Crystal record: Sr4GeBr4 (P-43m)

This crystal was modelled from Ca4SiBr4 (P-43m; itself a randomly generated crystal) by replacing Si by Ge, then replacing Ca by Sr.

Method
Structure relaxed by PBEsol in the program GPAW. Also run on that structure: the hybrid HSE06 (VASP). Relaxed separately: the machine-learned potential PET-OMat-S.

Computing times, on virtual CPUs of a shared server
Method | k-points | One run
PBEsol (GPAW) | 4×4×4 | 1.8 min on 2 CPUs
r2SCAN (VASP) | 4×4×4 | not given
HSE06 (VASP) | 2×2×2 | not given
PET-OMat-S | n/a | under 1 s on 1 CPU
One run is the wall time to compute the 9-atom cell from scratch, at fixed geometry with those k-points, plus any analysis of its bands, orbitals and charges, which differs between methods.

The formation energy's elemental references include the Br2 molecule.

Structure
The crystal is cubic (P-43m). Its primitive cell in JSON:
{"lattice_angstrom": [[7.1003, 0.0, 0.0], [0.0, 7.1003, 0.0], [0.0, 0.0, 7.1003]], "species": ["Ge", "Sr", "Sr", "Sr", "Sr", "Br", "Br", "Br", "Br"], "fractional": [[0.5, 0.5, 0.5], [0.2546, 0.7454, 0.2546], [0.7454, 0.2546, 0.2546], [0.7454, 0.7454, 0.7454], [0.2546, 0.2546, 0.7454], [0.0, 0.0, 0.0], [0.0, 0.5, 0.0], [0.5, 0.0, 0.0], [0.0, 0.0, 0.5]]}

Sr has 4 Br at 3.09 to 3.13 and 1 Ge at 3.02 Å.

Stability
At 0 K, PBEsol finds almost no stiffness against one strain, though LDA in the program VASP finds no imaginary vibration at the zone centre.

Properties
Property | Method and value
Band gap (eV) | PBEsol gives 0.08, HSE06 gives 0.60
Formation energy (eV/atom) | PBEsol gives −1.509, PET-OMat-S gives −1.517
Volume per atom (Å³) | PBEsol gives 39.77, PET-OMat-S gives 41.94
Bulk modulus (GPa) | PET-OMat-S gives 23

The PBEsol gap is so narrow that the bands may be crossed or inverted.